Relaxed surfaces of Mg3PdCu (Cmcm)

Miller indices refer to the conventional cell with roughly a = 4.5 Å, b = 16.8 Å, c = 4.5 Å. A slab's termination, or an adsorbate's site, needn't be the most stable one. Unless it was free, the lattice is the bulk crystal's, which may come from another functional.

A (151) slab (10 Cu, 30 Mg and 10 Pd atoms), relaxed in PBEsol:
50
Lattice="6.3116 0 0 1.5793 11.5068 0 0 0 23.9062" pbc="T T F"
Mg 2.366 5.895 6.892
Mg 5.546 6.17 6.854
Mg 5.494 1.645 7.247
Mg 2.386 1.951 7.206
Mg 3.931 8.938 7.364
Cu 0.567 3.98 7.526
Mg 7.084 9.155 7.452
Pd 4.146 4.019 7.552
Cu 2.578 11.183 7.824
Pd 5.316 11.172 7.804
Pd 0.788 1.915 9.449
Cu 3.943 1.901 9.441
Mg 2.365 4.095 9.505
Mg 3.939 6.735 9.532
Mg 7.117 6.83 9.575
Mg 5.527 4.141 9.713
Pd 2.436 8.981 9.676
Cu 5.441 8.974 9.676
Mg 7.088 11.161 9.805
Mg 3.95 11.194 9.992
Mg 2.343 1.918 11.723
Mg 5.544 1.876 11.694
Pd 5.495 6.728 11.708
Cu 2.414 6.793 11.73
Mg 7.094 9 11.903
Mg 3.955 8.998 12.004
Mg 0.815 4.573 12.183
Mg 3.925 4.615 12.213
Cu 2.323 11.205 12.176
Pd 5.554 11.27 12.198
Mg 7.098 6.804 13.914
Mg 3.96 6.837 14.101
Mg 3.942 2.35 14.193
Pd 2.3 9.017 14.23
Cu 5.608 9.024 14.23
Mg 3.932 11.168 14.331
Mg 0.792 2.396 14.402
Mg 7.109 11.263 14.374
Pd 2.37 4.577 14.457
Cu 5.526 4.59 14.466
Cu 2.159 6.815 16.083
Pd 5.732 6.826 16.103
Cu 2.59 2.511 16.38
Pd 5.323 2.472 16.354
Mg 3.965 8.843 16.454
Mg 7.117 9.06 16.542
Mg 0.771 4.54 16.701
Mg 3.975 4.847 16.659
Mg 0.791 0.597 17.014
Mg 3.923 0.321 17.052

A (010) slab (4 Cu, 12 Mg and 4 Pd atoms), relaxed in PBEsol:
20
Lattice="4.4634 0 0 0 4.4626 0 0 0 28.8595" pbc="T T F"
Mg 2.232 1.116 7.189
Mg 0 3.347 7.189
Pd 0 1.116 8.636
Cu 2.232 3.347 8.696
Mg 2.232 1.116 10.238
Mg 0 3.347 10.234
Cu 0 1.116 11.751
Pd 2.232 3.347 11.794
Mg 2.232 1.116 13.313
Mg 0 3.347 13.299
Mg 2.232 3.347 15.546
Mg 0 1.116 15.561
Pd 2.232 1.116 17.065
Cu 0 3.347 17.108
Mg 0 1.116 18.625
Mg 2.232 3.347 18.622
Cu 2.232 1.116 20.163
Pd 0 3.347 20.223
Mg 0 1.116 21.67
Mg 2.232 3.347 21.67

A (001) slab (6 Cu, 18 Mg and 6 Pd atoms), relaxed in PBEsol:
30
Lattice="4.4634 0 0 -2.2317 8.3763 0 0 0 25.4765" pbc="T T F"
Mg 0.003 4.181 6.999
Mg 0.003 7.206 7.036
Mg 0.002 1.082 7.086
Cu 2.234 2.745 7.379
Pd 2.235 5.662 7.368
Pd 0 2.627 9.284
Cu 0 5.696 9.27
Mg 2.232 1.099 9.398
Mg 2.232 7.269 9.403
Mg 2.232 4.192 9.521
Mg 0.001 1.103 11.567
Mg 0 4.181 11.588
Mg 0 7.256 11.579
Cu 2.232 2.625 11.697
Pd 2.232 5.784 11.698
Pd -0.001 2.592 13.779
Cu -0.001 5.751 13.78
Mg 2.232 1.12 13.897
Mg 2.231 4.196 13.889
Mg 2.231 7.274 13.909
Mg 0 4.184 15.955
Mg 0 1.108 16.073
Mg 0 7.277 16.078
Cu 2.232 2.68 16.206
Pd 2.232 5.749 16.193
Pd -0.004 2.715 18.109
Cu -0.002 5.632 18.098
Mg 2.229 1.17 18.44
Mg 2.23 7.294 18.391
Mg 2.229 4.195 18.477

A (261) slab (14 Cu, 42 Mg and 14 Pd atoms), relaxed in PBEsol:
70
Lattice="9.979 0 0 2.9945 10.2965 0 0 0 25.187" pbc="T T F"
Mg 11.911 8.751 7.244
Mg 4.996 1.961 7.255
Mg 11.007 5.52 7.274
Pd 7.143 0.352 7.74
Cu 3.179 3.837 7.741
Mg 4.013 6.332 7.771
Mg 7.98 2.841 7.962
Mg 4.94 9.508 8.028
Pd 5.731 4.329 8.286
Cu 9.703 0.698 8.427
Mg 7.046 6.607 8.573
Mg 7.995 9.71 8.946
Mg 1.045 3.012 8.979
Pd 3.131 1.333 9.095
Cu 9.097 4.933 9.094
Mg 10.006 7.399 9.442
Cu 6.041 1.859 9.727
Pd 2.057 5.503 9.728
Mg 4.035 3.66 10.115
Mg 10.923 10.273 10.118
Mg 3.003 7.992 10.164
Cu 4.945 6.136 10.364
Pd 8.952 2.423 10.543
Mg 1.038 0.589 10.746
Mg 6.974 4.279 10.666
Mg 6.045 8.528 10.986
Pd 8.039 6.727 11.124
Mg 10.02 4.838 11.49
Mg 4.061 1.128 11.58
Cu 2.035 2.941 11.64
Cu 11.056 7.306 11.928
Mg 9.024 9.077 12.065
Mg 6.98 1.786 12.319
Mg 3.004 5.424 12.291
Pd 4.979 3.515 12.6
Pd 4.003 7.943 12.587
Mg 5.979 6.033 12.896
Mg 11.981 9.671 12.868
Mg 9.937 2.381 13.122
Cu 7.905 4.152 13.259
Cu 6.948 8.516 13.547
Mg 1.927 0.033 13.607
Mg 8.941 6.619 13.697
Pd 10.922 4.73 14.063
Mg 2.937 2.929 14.201
Mg 4.95 0.572 14.441
Mg 11.987 7.179 14.521
Pd 10.009 9.034 14.644
Cu 4.037 5.321 14.823
Mg 5.98 3.465 15.023
Mg 8.038 1.185 15.069
Mg 4.947 7.797 15.072
Pd 6.925 5.954 15.46
Cu 2.941 9.598 15.46
Mg 8.955 4.059 15.745
Cu 9.865 6.524 16.093
Pd 5.851 10.124 16.092
Mg 0.987 1.747 16.241
Mg 7.937 8.445 16.208
Mg 1.936 4.85 16.614
Cu 6.264 0.462 16.76
Pd 3.251 7.128 16.901
Mg 4.042 1.949 17.159
Mg 10.981 8.617 17.225
Pd 8.823 0.808 17.447
Mg 4.969 5.125 17.416
Cu 5.804 7.621 17.446
Mg 7.05 2.707 17.943
Mg 7.954 5.937 17.913
Mg 3.986 9.497 17.932

A (131) slab (16 Cu, 48 Mg and 16 Pd atoms), relaxed in PBEsol with the first 28 atoms held:
80
Lattice="6.3116 0 0 3.1575 19.2427 0 0 0 25.315" pbc="T T F"
Mg 0.79 3.68 11.141
Mg 5.524 13.302 11.141
Mg 3.946 3.699 11.152
Mg 2.369 13.32 11.152
Mg 2.368 0.977 11.426
Mg 5.523 0.959 11.416
Mg 3.946 10.581 11.416
Mg 7.102 10.599 11.426
Cu 5.524 8.468 12.034
Cu 3.947 18.089 12.034
Pd 2.368 8.509 12.058
Pd 7.103 18.13 12.058
Mg 3.946 6.368 12.66
Mg 7.102 6.359 12.655
Mg 5.524 15.98 12.655
Mg 8.68 15.989 12.66
Pd 2.368 4.218 13.257
Cu 5.523 4.259 13.281
Pd 7.102 13.839 13.257
Cu 3.946 13.88 13.281
Mg 0.789 2.146 13.899
Mg 3.945 2.128 13.889
Mg 2.368 11.749 13.889
Mg 5.524 11.767 13.899
Mg 3.946 9.046 14.174
Mg 7.102 9.028 14.163
Mg 5.524 18.649 14.163
Mg 8.68 18.667 14.174
Mg 7.101 9.173 7.291
Mg 3.942 9.267 7.297
Pd 7.252 17.186 8.011
Cu 3.754 17.305 8.007
Pd 2.423 7.25 8.05
Cu 5.458 7.232 8.058
Mg 3.931 5.075 8.332
Mg 7.111 5.145 8.325
Mg 8.671 14.982 8.329
Mg 5.543 15.113 8.256
Mg 2.376 2.254 8.545
Mg 5.523 2.346 8.543
Mg 3.944 12.224 8.627
Mg 7.112 12.19 8.564
Cu 4.033 0.294 9.311
Cu 2.353 10.09 9.284
Pd 5.538 10.132 9.254
Pd 0.725 0.347 9.36
Mg 5.526 17.568 9.935
Mg 3.95 7.945 10.02
Mg 7.099 7.929 9.993
Mg 8.679 17.476 10.08
Cu 2.371 5.813 10.497
Pd 5.521 5.783 10.497
Pd 3.996 15.356 10.494
Cu 7.049 15.414 10.514
Cu 2.421 6.934 14.801
Pd 5.474 6.992 14.821
Cu 7.099 16.534 14.818
Pd 3.949 16.565 14.818
Mg 7.103 4.872 15.235
Mg 2.371 14.419 15.322
Mg 5.521 14.403 15.295
Mg 3.944 4.78 15.38
Cu 2.28 2.812 16.003
Pd 5.588 2.758 15.955
Cu 7.117 12.258 16.031
Pd 3.932 12.216 16.061
Mg 5.527 10.124 16.688
Mg 0.79 0.759 16.772
Mg 3.937 0.851 16.77
Mg 2.358 10.158 16.751
Mg 7.111 7.366 16.986
Mg 8.671 17.203 16.99
Mg 5.54 17.273 16.983
Mg 3.927 7.235 17.059
Cu 5.716 5.043 17.308
Pd 2.218 5.162 17.304
Cu 4.012 15.116 17.257
Pd 7.047 15.098 17.265
Mg 5.528 13.081 18.018
Mg 2.369 13.175 18.024

A (152) slab (14 Cu, 42 Mg and 14 Pd atoms), relaxed in PBEsol:
70
Lattice="9.7497 0 0 -0.0007 9.98 0 0 0 25.7617" pbc="T T F"
Mg 2.982 1.489 7.091
Mg 9.229 5.45 7.305
Mg 5.513 9.471 7.499
Pd 1.143 3.306 7.669
Cu 7.416 7.299 7.847
Mg 2.242 8.516 7.795
Mg 8.408 2.493 7.977
Mg 4.989 6.497 8.176
Cu 0.798 0.78 8.312
Pd 6.925 4.681 8.433
Mg 2.113 5.472 8.785
Mg 4.609 3.449 8.94
Mg 8.278 9.49 8.908
Pd 0.196 7.38 9.039
Cu 6.349 1.402 9.233
Cu 9.529 4.351 9.762
Pd 5.96 8.465 9.944
Mg 4.002 0.421 9.965
Mg 1.787 2.503 9.992
Mg 7.728 6.385 10.185
Pd 9.035 1.534 10.509
Mg 1.088 9.451 10.582
Cu 5.272 5.459 10.705
Mg 3.507 7.499 10.678
Mg 7.142 3.461 10.797
Pd 4.721 2.46 11.525
Mg 0.628 6.432 11.481
Cu 8.517 8.524 11.46
Mg 6.674 0.498 11.667
Mg 3.019 4.488 11.787
Mg 0.078 3.448 12.313
Cu 4.307 9.41 12.437
Mg 6.179 7.472 12.49
Pd 8.061 5.368 12.606
Mg 2.508 1.436 12.709
Mg 9.284 0.559 13.053
Pd 3.73 6.607 13.156
Cu 7.485 2.566 13.325
Mg 5.612 4.503 13.272
Mg 1.964 8.527 13.449
Mg 8.773 7.487 13.975
Mg 5.118 1.497 14.095
Pd 7.071 9.516 14.237
Cu 3.274 3.451 14.302
Mg 1.414 5.544 14.28
Mg 4.649 8.515 14.965
Mg 8.284 4.477 15.083
Cu 6.52 6.517 15.057
Mg 0.954 2.524 15.18
Pd 2.757 0.461 15.252
Mg 4.064 5.59 15.577
Mg 7.79 1.574 15.797
Pd 5.831 3.511 15.818
Mg 0.255 9.473 15.77
Cu 2.262 7.625 16
Cu 5.443 0.594 16.529
Pd 1.846 4.595 16.723
Mg 7.183 8.526 16.822
Mg 3.513 2.486 16.854
Mg 9.678 6.504 16.976
Pd 4.867 7.295 17.329
Cu 1.244 1.216 17.45
Mg 6.803 5.479 17.585
Mg 3.384 9.483 17.785
Cu 4.376 4.677 17.915
Mg 9.549 3.46 17.966
Pd 0.899 8.67 18.093
Mg 6.278 2.505 18.262
Mg 2.562 6.526 18.456
Mg 8.81 0.506 18.671

A (110) slab (6 Cu, 18 Mg and 6 Pd atoms), relaxed in PBEsol:
30
Lattice="4.4626 0 0 0 8.6685 0 0 0 26.689" pbc="T T F"
Mg 1.116 2.441 7.206
Mg 1.116 5.318 7.795
Pd 3.347 3.864 7.865
Cu 3.347 6.56 8.562
Mg 1.116 8.171 8.622
Mg 3.347 1.633 9.226
Cu 1.116 3.261 9.708
Mg 3.347 4.638 10.316
Pd 1.116 6.178 10.434
Mg 3.347 7.657 10.936
Mg 1.116 1.073 11.388
Pd 3.347 2.443 11.827
Mg 1.116 4.065 12.312
Cu 3.347 5.612 12.768
Mg 1.116 7.038 13.024
Mg 3.347 0.481 13.665
Cu 1.116 1.907 13.921
Mg 3.347 3.454 14.377
Pd 1.116 5.076 14.862
Mg 3.347 6.447 15.301
Mg 1.116 8.531 15.753
Pd 3.347 1.342 16.255
Mg 1.116 2.882 16.373
Cu 3.347 4.259 16.981
Mg 1.116 5.886 17.463
Cu 1.116 0.959 18.127
Mg 3.347 8.017 18.067
Pd 1.116 3.656 18.824
Mg 3.347 2.201 18.894
Mg 3.347 5.078 19.483

A (261) slab (14 Cu, 42 Mg and 14 Pd atoms), relaxed in PBEsol:
70
Lattice="9.979 0 0 2.9945 10.2965 0 0 0 25.2112" pbc="T T F"
Mg 10.945 4.669 7.242
Mg 10.043 1.438 7.256
Mg 6.966 8.239 7.299
Pd 5.171 10.114 7.736
Mg 3.032 2.27 7.787
Cu 9.165 6.577 7.79
Mg 10.017 9.051 7.964
Mg 3.976 5.465 8.064
Cu 4.775 0.289 8.323
Pd 11.704 6.872 8.456
Mg 6.056 2.605 8.63
Mg 3.021 9.219 8.917
Mg 6.973 5.677 8.992
Pd 8.105 0.887 9.051
Cu 5.117 7.619 9.139
Mg 8.994 3.341 9.407
Pd 8.071 8.08 9.749
Cu 1.043 1.397 9.753
Mg 6.057 9.905 10.116
Mg 2.015 3.94 10.166
Mg 9.947 6.165 10.178
Pd 3.951 2.097 10.367
Cu 10.947 8.662 10.504
Mg 6.007 0.24 10.685
Mg 3.027 6.823 10.758
Mg 5.056 4.446 11.064
Cu 7.085 2.655 11.169
Mg 9.006 0.761 11.494
Mg 6.064 7.373 11.605
Pd 4.009 9.168 11.592
Pd 10.029 3.272 11.888
Mg 8.017 5.036 12.078
Mg 2.001 1.367 12.291
Mg 8.97 8.056 12.299
Cu 2.992 3.835 12.595
Cu 6.987 9.793 12.616
Mg 4.984 1.964 12.92
Mg 10.988 5.572 12.912
Mg 11.941 8.592 13.133
Pd 6.934 0.059 13.323
Pd 5.97 4.46 13.619
Mg 3.915 6.255 13.606
Mg 7.958 2.571 13.717
Cu 9.878 0.676 14.042
Mg 4.923 9.182 14.147
Mg 0.977 3.092 14.526
Mg 6.952 6.805 14.453
Cu 9.011 4.966 14.707
Pd 3.034 1.235 14.844
Mg 10.011 7.464 15.033
Mg 7.964 9.689 15.045
Mg 3.922 3.724 15.095
Cu 5.941 1.935 15.459
Pd 1.908 5.549 15.462
Mg 10.964 10.287 15.805
Cu 4.862 6.009 16.072
Pd 8.858 2.445 16.16
Mg 3.006 7.951 16.219
Mg 6.958 4.409 16.294
Mg 0.928 0.727 16.581
Pd 8.254 6.756 16.755
Cu 2.209 3.043 16.889
Mg 6.003 8.164 17.147
Mg 9.941 4.577 17.247
Mg 3.953 1.061 17.424
Cu 10.793 7.051 17.421
Pd 4.808 3.514 17.475
Mg 3.013 5.389 17.912
Mg 6.92 1.894 17.955
Mg 9.013 8.959 17.969

A (331) slab (16 Cu, 48 Mg and 16 Pd atoms), relaxed in PBEsol:
80
Lattice="8.6685 0 0 -1.1491 14.0653 0 0 0 25.2644" pbc="T T F"
Mg 4.465 0.658 7.332
Mg 0.628 10.117 7.716
Mg 1.239 3.366 7.775
Mg 7.553 0.919 7.916
Pd 2.754 5.665 7.945
Mg 6.846 7.967 7.855
Cu 2.199 12.431 7.867
Mg 3.634 10.356 8.323
Pd 4.815 12.839 8.422
Mg 4.079 3.511 8.597
Cu 5.306 5.937 8.56
Pd 2.511 1.291 8.935
Cu 2.207 8.168 8.895
Mg 0.467 6.116 9.041
Mg -0.074 13.091 8.984
Mg 6.993 3.866 9.097
Mg 6.46 10.8 9.068
Cu 5.606 1.562 9.63
Pd 4.948 8.455 9.571
Pd 1.492 11.073 10.047
Mg 2.887 13.45 10.112
Cu 1.983 4.128 10.226
Mg 3.457 6.328 10.287
Mg -0.06 8.856 10.337
Mg 0.422 1.886 10.401
Mg 5.919 13.554 10.666
Mg 6.549 6.568 10.76
Cu 4.378 11.299 10.776
Pd 5.07 4.309 11.031
Mg 3.485 2.11 11.329
Mg 2.907 9.102 11.307
Cu 0.691 13.975 11.514
Pd 1.198 6.88 11.585
Mg -0.571 11.629 11.75
Mg -0.108 4.62 11.914
Mg 5.941 9.377 11.876
Mg 6.534 2.335 12.016
Pd 5.119 0.121 12.435
Cu 4.543 7.196 12.502
Mg 2.345 11.876 12.549
Mg 2.877 4.835 12.716
Pd 1.252 2.524 12.83
Cu 0.678 9.514 12.763
Mg 8.505 0.31 13.248
Mg 7.948 7.333 13.388
Mg 5.329 12.09 13.35
Mg 5.792 5.082 13.514
Pd 4.023 9.83 13.68
Cu 4.53 2.736 13.75
Mg 2.885 0.535 13.936
Mg 2.314 7.609 13.958
Pd 0.151 12.402 14.233
Cu 0.844 5.411 14.489
Mg 7.341 10.143 14.505
Mg 7.971 3.156 14.599
Mg 5.949 0.759 14.863
Mg 5.281 7.854 14.927
Mg 1.764 10.382 14.978
Cu 3.239 12.582 15.038
Mg 2.334 3.26 15.153
Pd 3.729 5.637 15.217
Cu 0.764 1.083 15.635
Pd 0.273 8.255 15.693
Mg 7.429 5.91 16.196
Mg 4.754 10.595 16.224
Mg 6.897 12.845 16.167
Pd 3.86 1.354 16.329
Mg 5.295 3.619 16.28
Cu 3.014 8.542 16.37
Cu -0.085 10.774 16.704
Mg 1.142 13.2 16.668
Pd 0.406 3.871 16.842
Mg 1.587 6.354 16.942
Mg 7.485 1.726 17.349
Pd 2.467 11.045 17.319
Cu 3.022 4.279 17.397
Mg 7.044 8.743 17.41
Mg 4.594 6.593 17.548
Mg 3.982 13.344 17.489
Mg 1.905 1.987 17.933

A (131) slab (8 Cu, 24 Mg and 8 Pd atoms), relaxed in PBEsol with the first 16 atoms held:
40
Lattice="6.3116 0 0 -1.5771 9.6213 0 0 0 24.7125" pbc="T T F"
Pd -0.788 5.77 10.51
Cu 2.368 5.812 10.533
Mg 0.79 3.68 11.141
Mg 3.946 3.699 11.152
Mg 2.368 0.977 11.426
Mg 5.523 0.959 11.416
Cu -0.788 8.468 12.034
Pd 2.368 8.509 12.058
Mg 0.79 6.359 12.655
Mg 3.946 6.368 12.66
Pd 2.368 4.218 13.257
Cu 5.523 4.259 13.281
Mg 0.789 2.146 13.899
Mg 3.945 2.128 13.889
Mg 0.79 9.028 14.163
Mg 3.946 9.046 14.174
Mg 0.792 9.185 7.269
Mg 3.944 9.26 7.272
Pd 2.412 7.287 8.048
Cu -0.836 7.275 8.064
Mg 3.936 5.149 8.329
Mg 0.802 5.203 8.322
Mg 2.379 2.47 8.569
Mg 5.516 2.49 8.619
Pd 0.802 0.436 9.264
Cu 3.936 0.396 9.294
Mg 0.789 7.913 10.009
Mg 3.949 7.922 10.029
Cu 2.426 6.903 14.793
Pd -0.846 6.963 14.804
Mg 0.789 4.856 15.229
Mg 3.941 4.737 15.408
Pd 5.621 2.719 15.986
Cu 2.227 2.785 16.056
Mg 0.777 0.627 16.732
Mg 3.929 0.792 16.731
Mg 0.798 7.446 16.936
Mg 3.926 7.295 17.019
Cu -0.581 5.093 17.287
Pd 2.2 5.234 17.286

A (281) slab (16 Cu, 48 Mg and 16 Pd atoms), relaxed in PBEsol:
80
Lattice="9.979 0 0 -0.9968 11.5718 0 0 0 25.9407" pbc="T T F"
Mg 3.053 5.882 7.317
Mg 1.989 10.295 7.589
Mg 2.048 2.624 7.736
Cu 1.303 7.779 7.709
Mg 5.967 6.683 7.991
Mg 5.042 10.705 8.03
Mg 5.018 3.509 8.159
Pd 3.843 8.284 8.171
Pd 4.157 1.022 8.308
Mg 8.925 7.266 8.631
Cu 6.961 9.014 8.834
Cu 6.831 1.618 8.887
Mg 8.033 4.064 8.866
Mg 8.145 11.523 8.869
Pd 0.072 9.556 9.379
Pd 0.062 2.413 9.568
Mg 0.98 4.936 9.564
Mg 2.047 0.57 9.854
Mg 2.078 7.863 10.046
Cu 3.136 10.395 9.998
Cu 3.028 3.101 10.189
Mg 4.042 5.597 10.289
Mg 5.021 8.53 10.511
Pd 6.042 11.017 10.544
Mg 5.013 1.322 10.715
Pd 5.995 3.807 10.692
Mg 7.071 6.264 10.978
Mg 8.06 9.276 11.152
Mg 7.976 1.997 11.256
Cu 9.015 4.473 11.422
Cu 0.012 0.222 11.476
Mg 0.008 6.985 11.887
Mg 1.038 10.001 11.867
Mg 1.02 2.704 12.002
Pd 2.045 5.267 12.051
Pd 3.023 0.89 12.441
Mg 4.013 10.632 12.53
Mg 4.01 3.427 12.683
Cu 5.076 5.906 12.702
Mg 3.061 7.672 12.832
Mg 6.919 11.34 13.109
Cu 5.901 1.535 13.239
Mg 6.967 4.014 13.258
Mg 5.967 8.38 13.41
Pd 7.954 6.55 13.5
Pd 8.932 2.173 13.89
Mg -0.022 4.737 13.939
Mg 0.99 0.455 14.053
Mg 8.943 9.011 14.074
Cu 1.962 2.968 14.519
Cu 0.987 7.218 14.465
Mg 3.001 5.443 14.684
Mg 1.92 9.737 14.789
Mg 3.907 1.176 14.962
Pd 4.982 3.634 15.249
Mg 5.964 6.119 15.226
Pd 3.939 7.995 15.397
Mg 4.959 10.482 15.429
Mg 6.935 1.843 15.652
Cu 7.949 4.34 15.752
Cu 6.845 8.617 15.943
Mg 7.903 11.149 15.895
Mg 8.93 6.871 16.087
Mg 0.018 2.505 16.377
Pd 0.936 5.027 16.373
Pd -0.071 9.456 16.562
Mg 2.944 3.376 17.075
Cu 4.146 5.822 17.054
Mg 1.835 7.489 17.072
Cu 3.019 9.998 17.106
Mg 2.052 0.175 17.31
Pd 6.821 6.418 17.633
Mg 5.959 3.931 17.782
Pd 6.138 10.729 17.77
Mg 5.011 0.758 17.95
Mg 4.939 8.307 17.911
Mg 8.929 4.816 18.205
Cu 8.678 11.233 18.232
Mg 7.991 8.717 18.352
Mg 7.924 1.559 18.624
